Relaxed structures from a DFT study of CH3CHO adsorbed on Si-terminated IrSi(011) (axes b < a < c)

They can include metastable forms and reference structures, such as a clean host or a free molecule. Learned potentials proposed many of the starting structures, and made any amorphous part.

A slab (C2H4Ir48OSi48), relaxed in rev-vdW-DF2 with the first 48 atoms held:
103
Lattice="13.176 0 0 -5.5698 11.9409 0 0 0 25" pbc="T T F"
Si 6.923 2.416 6
Si -0.296 2.818 6
Si 2.237 5.401 6
Si 8.194 5.803 6
Si -2.449 8.386 6
Si 3.507 8.788 6
Si 6.04 11.371 6
Si -1.179 11.774 6
Ir 0.398 0.6 6.788
Ir 4.62 2.107 6.788
Ir 8.888 3.585 6.788
Ir -0.066 5.092 6.788
Ir 4.201 6.571 6.788
Ir 8.423 8.078 6.788
Ir -0.485 9.556 6.788
Ir 3.737 11.063 6.788
Ir 6.696 0.194 7.05
Ir 10.963 1.672 7.05
Ir 2.009 3.179 7.05
Ir 6.277 4.657 7.05
Ir -2.677 6.164 7.05
Ir 1.59 7.643 7.05
Ir 5.812 9.15 7.05
Ir -3.096 10.628 7.05
Si 2.703 0.961 7.837
Si 8.66 1.364 7.837
Si 11.193 3.947 7.837
Si 3.973 4.349 7.837
Si 6.506 6.932 7.837
Si -0.713 7.334 7.837
Si 1.82 9.917 7.837
Si 7.777 10.319 7.837
Si 12.434 0.724 8.916
Si 5.215 1.126 8.916
Si 7.747 3.709 8.916
Si 0.528 4.111 8.916
Si 3.061 6.694 8.916
Si 9.018 7.096 8.916
Si -1.625 9.68 8.916
Si 4.331 10.082 8.916
Ir 10.131 0.415 9.704
Ir 1.222 1.894 9.704
Ir 5.444 3.401 9.704
Ir 9.712 4.879 9.704
Ir 0.758 6.386 9.704
Ir 5.025 7.864 9.704
Ir -3.929 9.371 9.704
Ir 0.339 10.849 9.704
Ir 7.523 1.502 9.91
Ir -1.37 2.977 9.903
Ir 7.117 5.96 9.906
Ir -1.848 7.473 9.913
Ir 2.428 8.946 9.909
Ir 6.634 10.45 9.904
Ir -2.262 11.925 9.905
Ir 2.836 4.483 9.964
Si 3.494 2.268 10.743
Si 9.508 2.654 10.731
Si -1.171 5.255 10.741
Si 4.838 5.64 10.725
Si 0.135 8.622 10.741
Si 2.63 11.224 10.742
Si -4.552 11.607 10.728
Si 7.318 8.239 10.751
Si 0.17 2.124 11.897
Si 6.149 2.497 11.873
Si 8.609 5.137 11.881
Si 1.459 5.479 11.878
Si 3.919 8.119 11.882
Si -3.23 8.468 11.888
Si -0.774 11.098 11.874
Si 5.257 11.447 11.876
Ir 6.851 0.29 12.577
Ir 10.998 1.855 12.554
Ir 6.309 4.834 12.579
Ir -2.52 6.258 12.597
Ir 1.613 7.823 12.586
Ir 5.971 9.24 12.597
Ir -3.082 10.806 12.573
Ir 4.183 1.341 12.772
Ir 8.386 2.881 12.796
Ir 2.109 3.289 12.774
Ir -0.491 4.34 12.802
Ir 3.703 5.861 12.766
Ir 8.01 7.323 12.816
Ir -0.99 8.857 12.803
Ir 3.322 10.309 12.81
Ir 7.491 11.828 12.753
Si 9.113 0.653 13.405
Si 4.442 3.612 13.38
Si 10.354 4.039 13.409
Si -0.271 6.624 13.409
Si 5.668 7.022 13.408
Si 8.225 9.612 13.426
Si 0.986 10.019 13.409
Si 1.889 0.988 13.598
C 1.597 2.984 14.871
H 0.527 3.271 14.947
O 1.681 1.567 15.154
H 2.334 4.84 15.704
H 3.466 3.458 15.868
C 2.404 3.758 15.886
H 2.017 3.538 16.897

A slab (C2H4Ir48OSi48), relaxed in rev-vdW-DF2 with the first 48 atoms held:
103
Lattice="13.176 0 0 -5.5698 11.9409 0 0 0 25" pbc="T T F"
Si 6.923 2.416 6
Si -0.296 2.818 6
Si 2.237 5.401 6
Si 8.194 5.803 6
Si -2.449 8.386 6
Si 3.507 8.788 6
Si 6.04 11.371 6
Si -1.179 11.774 6
Ir 0.398 0.6 6.788
Ir 4.62 2.107 6.788
Ir 8.888 3.585 6.788
Ir -0.066 5.092 6.788
Ir 4.201 6.571 6.788
Ir 8.423 8.078 6.788
Ir -0.485 9.556 6.788
Ir 3.737 11.063 6.788
Ir 6.696 0.194 7.05
Ir 10.963 1.672 7.05
Ir 2.009 3.179 7.05
Ir 6.277 4.657 7.05
Ir -2.677 6.164 7.05
Ir 1.59 7.643 7.05
Ir 5.812 9.15 7.05
Ir -3.096 10.628 7.05
Si 2.703 0.961 7.837
Si 8.66 1.364 7.837
Si 11.193 3.947 7.837
Si 3.973 4.349 7.837
Si 6.506 6.932 7.837
Si -0.713 7.334 7.837
Si 1.82 9.917 7.837
Si 7.777 10.319 7.837
Si 12.434 0.724 8.916
Si 5.215 1.126 8.916
Si 7.747 3.709 8.916
Si 0.528 4.111 8.916
Si 3.061 6.694 8.916
Si 9.018 7.096 8.916
Si -1.625 9.68 8.916
Si 4.331 10.082 8.916
Ir 10.131 0.415 9.704
Ir 1.222 1.894 9.704
Ir 5.444 3.401 9.704
Ir 9.712 4.879 9.704
Ir 0.758 6.386 9.704
Ir 5.025 7.864 9.704
Ir -3.929 9.371 9.704
Ir 0.339 10.849 9.704
Ir 7.523 1.496 9.912
Ir 2.83 4.484 9.903
Ir 7.111 5.957 9.907
Ir -1.857 7.482 9.896
Ir 2.429 8.948 9.895
Ir 6.636 10.453 9.911
Ir -2.261 11.925 9.904
Ir -1.353 3.019 9.984
Si 3.525 2.26 10.726
Si 9.5 2.648 10.736
Si -1.183 5.302 10.724
Si 4.814 5.633 10.723
Si 7.31 8.238 10.735
Si 0.128 8.626 10.714
Si 2.624 11.222 10.747
Si -4.556 11.595 10.73
Si 0.087 2.054 11.871
Si 6.132 2.465 11.881
Si 8.576 5.097 11.876
Si 1.396 5.449 11.892
Si 3.899 8.089 11.873
Si -3.259 8.425 11.871
Si -0.777 11.077 11.883
Si 5.24 11.413 11.886
Ir 2.153 3.21 12.533
Ir -2.514 6.209 12.534
Ir 1.58 7.794 12.504
Ir 6.84 0.253 12.598
Ir 10.944 1.794 12.576
Ir 6.268 4.813 12.566
Ir 5.951 9.205 12.591
Ir -3.088 10.768 12.556
Ir 4.193 1.315 12.795
Ir 8.358 2.859 12.792
Ir -0.497 4.197 12.804
Ir 3.651 5.834 12.766
Ir 7.984 7.279 12.783
Ir -1.025 8.813 12.762
Ir 3.298 10.264 12.798
Ir 7.484 11.788 12.8
Si 9.084 0.605 13.424
Si 1.864 1.004 13.407
Si 4.393 3.606 13.389
Si 10.328 4.022 13.399
Si 5.634 6.992 13.409
Si 8.212 9.555 13.414
Si 0.959 9.956 13.408
Si -0.34 6.636 13.525
C 0.126 4.673 14.838
H 1.205 4.441 14.861
O -0.038 6.076 15.07
H -0.523 2.784 15.679
C -0.622 3.862 15.869
H -1.691 4.125 15.899
H -0.194 4.092 16.862

A slab (C2H4Ir48OSi48), relaxed in rev-vdW-DF2 with the first 48 atoms held:
103
Lattice="13.176 0 0 -5.5698 11.9409 0 0 0 25" pbc="T T F"
Si 6.923 2.416 6
Si -0.296 2.818 6
Si 2.237 5.401 6
Si 8.194 5.803 6
Si -2.449 8.386 6
Si 3.507 8.788 6
Si 6.04 11.371 6
Si -1.179 11.774 6
Ir 0.398 0.6 6.788
Ir 4.62 2.107 6.788
Ir 8.888 3.585 6.788
Ir -0.066 5.092 6.788
Ir 4.201 6.571 6.788
Ir 8.423 8.078 6.788
Ir -0.485 9.556 6.788
Ir 3.737 11.063 6.788
Ir 6.696 0.194 7.05
Ir 10.963 1.672 7.05
Ir 2.009 3.179 7.05
Ir 6.277 4.657 7.05
Ir -2.677 6.164 7.05
Ir 1.59 7.643 7.05
Ir 5.812 9.15 7.05
Ir -3.096 10.628 7.05
Si 2.703 0.961 7.837
Si 8.66 1.364 7.837
Si 11.193 3.947 7.837
Si 3.973 4.349 7.837
Si 6.506 6.932 7.837
Si -0.713 7.334 7.837
Si 1.82 9.917 7.837
Si 7.777 10.319 7.837
Si 12.434 0.724 8.916
Si 5.215 1.126 8.916
Si 7.747 3.709 8.916
Si 0.528 4.111 8.916
Si 3.061 6.694 8.916
Si 9.018 7.096 8.916
Si -1.625 9.68 8.916
Si 4.331 10.082 8.916
Ir 10.131 0.415 9.704
Ir 1.222 1.894 9.704
Ir 5.444 3.401 9.704
Ir 9.712 4.879 9.704
Ir 0.758 6.386 9.704
Ir 5.025 7.864 9.704
Ir -3.929 9.371 9.704
Ir 0.339 10.849 9.704
Ir 7.522 1.504 9.907
Ir -1.377 2.974 9.909
Ir 2.834 4.489 9.906
Ir 7.107 5.952 9.903
Ir -1.855 7.478 9.899
Ir 2.424 8.947 9.913
Ir 6.638 10.457 9.907
Ir -2.263 11.927 9.967
Si 3.508 2.29 10.731
Si 9.5 2.651 10.741
Si -1.173 5.261 10.728
Si 7.319 8.244 10.726
Si 0.123 8.624 10.741
Si 2.628 11.23 10.738
Si -4.541 11.585 10.747
Si 4.814 5.637 10.751
Si 0.107 2.154 11.867
Si 6.139 2.505 11.884
Si 8.593 5.125 11.873
Si 1.461 5.496 11.877
Si 3.911 8.115 11.885
Si -3.271 8.532 11.913
Si -0.788 11.107 11.886
Si 5.256 11.454 11.872
Ir -2.527 6.276 12.548
Ir 6.85 0.293 12.581
Ir 10.984 1.855 12.574
Ir 2.156 3.292 12.584
Ir 6.291 4.84 12.595
Ir 1.609 7.825 12.592
Ir 5.971 9.239 12.563
Ir 4.183 1.359 12.779
Ir 8.379 2.892 12.81
Ir -0.494 4.34 12.792
Ir 3.694 5.88 12.818
Ir 7.995 7.311 12.752
Ir -0.986 8.855 12.805
Ir 3.321 10.311 12.8
Ir -3.046 10.777 12.812
Ir 7.495 11.827 12.764
Si 9.104 0.653 13.406
Si 1.825 1.097 13.392
Si 4.412 3.632 13.412
Si 10.356 4.06 13.402
Si -0.27 6.61 13.398
Si 5.678 7.042 13.423
Si 0.996 10.018 13.395
Si 8.146 9.585 13.595
C -3.269 10.429 14.976
H -1.889 8.768 15.236
O -4.477 9.658 15.168
H -3.439 11.422 15.426
C -2.123 9.752 15.682
H -1.225 10.385 15.664
H -2.41 9.573 16.734
